Relaxed crystal structures

SrCaOI2 (C2/m), relaxed in r2SCAN+rVV10:
{"group": "I2/m", "cell": {"a": 7.387, "b": 6.321, "c": 12.688, "beta": 93.73}, "sites": [["Ca", "4i", 0.1736, 0, 0.0829], ["Sr", "4i", 0.3394, 0, 0.5938], ["O", "4g", 0, 0.2398, 0], ["I", "4i", 0.1546, 0, 0.3393], ["I", "4i", 0.3543, 0, 0.8582]]}

SrLaNI2 (C2/m), relaxed in r2SCAN+rVV10:
{"group": "I2/m", "cell": {"a": 7.741, "b": 6.502, "c": 12.798, "beta": 91.09}, "sites": [["La", "4i", 0.1694, 0, 0.0851], ["Sr", "4i", 0.3292, 0, 0.5901], ["N", "4g", 0, 0.2271, 0], ["I", "4i", 0.1375, 0, 0.35], ["I", "4i", 0.3614, 0, 0.8516]]}

SrLaNI2 (Ima2), relaxed in r2SCAN+rVV10:
{"group": "Ima2", "cell": {"a": 6.484, "b": 7.691, "c": 12.857}, "sites": [["La", "4b", 0.25, 0.157, 0.087], ["Sr", "4b", 0.25, 0.8142, 0.9109], ["N", "4a", 0, 0, 0.0113], ["I", "4b", 0.25, 0.142, 0.3544], ["I", "4b", 0.25, 0.8612, 0.6537]]}

SrAcNI2 (C2/m), relaxed in r2SCAN+rVV10:
{"group": "I2/m", "cell": {"a": 7.845, "b": 6.614, "c": 12.969, "beta": 89.44}, "sites": [["Ac", "4i", 0.1714, 0, 0.0879], ["Sr", "4i", 0.3293, 0, 0.5882], ["N", "4g", 0, 0.2337, 0], ["I", "4i", 0.1325, 0, 0.3552], ["I", "4i", 0.3615, 0, 0.8471]]}

SrYNI2 (C2/m), relaxed in r2SCAN+rVV10:
{"group": "I2/m", "cell": {"a": 7.625, "b": 6.426, "c": 12.418, "beta": 94.44}, "sites": [["Y", "4i", 0.1735, 0, 0.0768], ["Sr", "4i", 0.3391, 0, 0.5929], ["N", "4g", 0, 0.226, 0], ["I", "4i", 0.1399, 0, 0.3322], ["I", "4i", 0.3692, 0, 0.8609]]}
